K2MnH5 (P4/mmm)

K2MnH5 was modelled from Rb2CrH5 (P4/mmm; itself a constructed crystal) by replacing Rb by K, then replacing Cr by Mn.

Structure relaxed by PBEsol in our DFT code. Also run on that structure: mBEEF (VASP). Relaxed separately: the machine-learned potential PET-OMat-S and r2SCAN (VASP).

Computing times, on virtual CPUs of a shared Intel Xeon server
Method | k-points | One run
PBEsol (our DFT code) | 6×6×6 | 2.1 min on 1 CPU
mBEEF (VASP) | 6×6×6 | not given
r2SCAN (VASP) | 6×6×6 | not given
HSE06 (our DFT code) | 6×6×6 | 83 s on 12 CPUs
HISS (our DFT code) | 3×3×3 | 2 min on 2 CPUs
PET-OMat-S | n/a | under 1 s on 1 CPU
One run is the wall time to compute the 16-atom cell from scratch, at fixed geometry with those k-points, plus any analysis of its bands, orbitals and charges, which differs between methods.

PBEsol: This metal's phonons change too much with the k-mesh or smearing to give. The formation energy's elemental references include antiferromagnetic fcc Mn. mBEEF is a meta-GGA that was fitted to molecules, solids and adsorption together. mBEEF typically makes a semiconductor's gap 0.5 eV too narrow. The density of states is a broadened average over interpolated bands, and can be 20% or more from the value at the Fermi level itself. Bulk K2MnH5 was computed with one antiparallel order, which can lower its symmetry. At its relaxed geometry under PBEsol, the parallel order ends about 255 meV per magnetic atom lower, so the moment, gap and stability given are not the ground state's.

Band gap (eV): PBEsol gives 0.00, mBEEF gives 0.12, r2SCAN gives 0.81
Formation energy (eV/atom): PBEsol gives −0.103, PET-OMat-S gives −0.135, r2SCAN gives −0.213
Volume per atom (Å³): PBEsol gives 15.25, PET-OMat-S gives 15.89, r2SCAN gives 16.10
Bulk modulus (GPa): PET-OMat-S gives 18
Density of states within 0.4 eV of E_F (states/eV per atom): PBEsol gives 0.45

It has no band gap in PBEsol, and the states at the Fermi level are mainly Mn d. PBEsol+DMFT in the program w2dynamics has no result, as its self-consistent loop didn't settle.

At 0 K, PET-OMat-S finds no imaginary vibration at the zone centre.

{"space_group": "P4/mmm (No. 123)", "abc_angstrom": [5.848, 5.848, 3.567], "angles": [90, 90, 90], "sites": [["H", "1b", 0, 0, 0.5], ["H", "4j", 0.2012, 0.2012, 0], ["Mn", "1a", 0, 0, 0], ["K", "2e", 0, 0.5, 0.5]]}